Relaxed point defects in Al2Si2O7 (C2/c)

Each is one defect in a periodic cell, named by the atoms that it adds and removes. Nearby atoms may have rearranged, and its site needn't be the most stable one. Unless it was free, the lattice is the bulk crystal's, which may come from another functional.

One Al vacancy (Al19O70Si20, net moment 3 μB), relaxed in r2SCAN+rVV10:
109
Lattice="-10.3038 3.8239 0.1311 -6.9783 -3.8239 -8.6456 -17.0638 0 8.9516" pbc="T T T"
Al -8.24 -3.234 -8.424
Si -12.805 -1.901 -6.84
O -11.279 -2.319 -6.535
Si -9.778 -1.913 -6.106
Si -16.597 -1.98 -6.009
O -13.577 -1.773 -5.386
O -19.456 0.577 -5.228
O -9.727 -0.658 -5.136
O -16.471 -0.607 -5.113
O -12.448 0.665 -5.15
Al -14.212 -3.262 -4.372
Al -10.779 0.548 -4.413
Al -13.345 -0.574 -4.025
Al -20.174 -0.58 -3.92
O -11.669 -0.694 -3.303
O -14.352 0.595 -3.252
O -17.841 -3.19 -3.215
O -21.279 0.601 -3.25
O -25.431 -0.681 -3.129
O -18.646 -0.656 -3.088
O -14.002 -2.059 -3.025
O -7.001 -2.025 -3.008
O -20.913 -2.074 -2.938
Si -10.958 -1.919 -2.47
Si -17.849 -1.837 -2.355
Si -14.413 1.927 -2.403
O -9.449 -1.469 -2.094
O -16.332 -1.381 -1.991
O -12.923 2.436 -1.978
O -23.212 -1.354 -1.907
Si -14.847 -1.88 -1.613
Si -11.424 1.931 -1.642
Si -21.724 -1.879 -1.525
Si -18.264 1.868 -1.55
O -8.383 1.754 -1.101
O -11.786 -2.069 -1.047
O -15.24 1.763 -0.98
O -25.518 -2.055 -0.853
O -18.637 -2.063 -0.904
O -4.542 0.586 -0.862
O -7.273 -0.708 -0.834
O -11.382 0.59 -0.787
O -10.72 3.13 -0.752
O -21.756 -3.206 -0.653
O -20.98 -0.679 -0.682
O -14.118 -0.684 -0.748
O -27.884 -0.702 -0.559
O -25.152 0.614 -0.61
O -18.244 0.599 -0.601
Al -12.444 -0.575 -0.052
Al -5.599 -0.578 -0.121
Al -26.201 -0.556 0.118
Al -19.317 -0.587 0.067
Al -8.172 0.533 0.24
Al -21.892 0.554 0.444
Al -15.026 0.558 0.365
Al -28.783 0.558 0.557
O -9.217 -0.608 1.041
O -6.51 0.677 0.981
O -22.934 -0.665 1.124
O -16.055 -0.62 1.126
O -13.333 0.721 1.054
O -29.926 -0.574 1.238
O -20.237 0.668 1.194
O -8.806 2.019 1.233
O -12.64 3.291 1.2
O -23.643 -3.202 1.295
O -27.105 0.661 1.282
O -19.131 -1.775 1.433
O -22.561 2.043 1.434
O -15.679 2.048 1.369
O -25.974 -1.746 1.463
Si -16.057 -1.955 1.985
Si -19.509 1.878 2.036
Si -12.636 1.879 1.977
Si -22.964 -1.928 2.111
O -11.127 1.401 2.301
O -18.01 1.389 2.406
O -21.462 -2.392 2.522
O -24.867 1.367 2.483
Si -16.513 1.881 2.784
Si -19.946 -1.928 2.858
Si -23.374 1.873 2.867
O -23.873 -1.589 3.398
O -13.458 2.018 3.382
O -27.179 2.024 3.544
O -20.321 2.067 3.462
O -13.08 -0.603 3.58
O -15.799 0.671 3.635
O -8.927 0.707 3.575
O -16.508 3.217 3.643
O -19.896 -0.6 3.734
O -22.633 0.693 3.721
Al -14.127 0.548 4.363
Al -20.984 0.561 4.451
Al -23.581 -0.629 4.834
Al -16.694 -0.573 4.755
Al -20.139 3.263 4.832
O -15.019 -0.701 5.465
O -17.718 0.603 5.521
O -21.878 -0.69 5.554
O -24.613 0.588 5.558
O -20.779 1.77 5.81
O -27.667 1.774 5.887
Si -24.605 1.907 6.435
Si -17.721 1.943 6.371
O -23.114 2.403 6.834
Si -21.618 1.919 7.224
Al -26.083 3.244 8.86
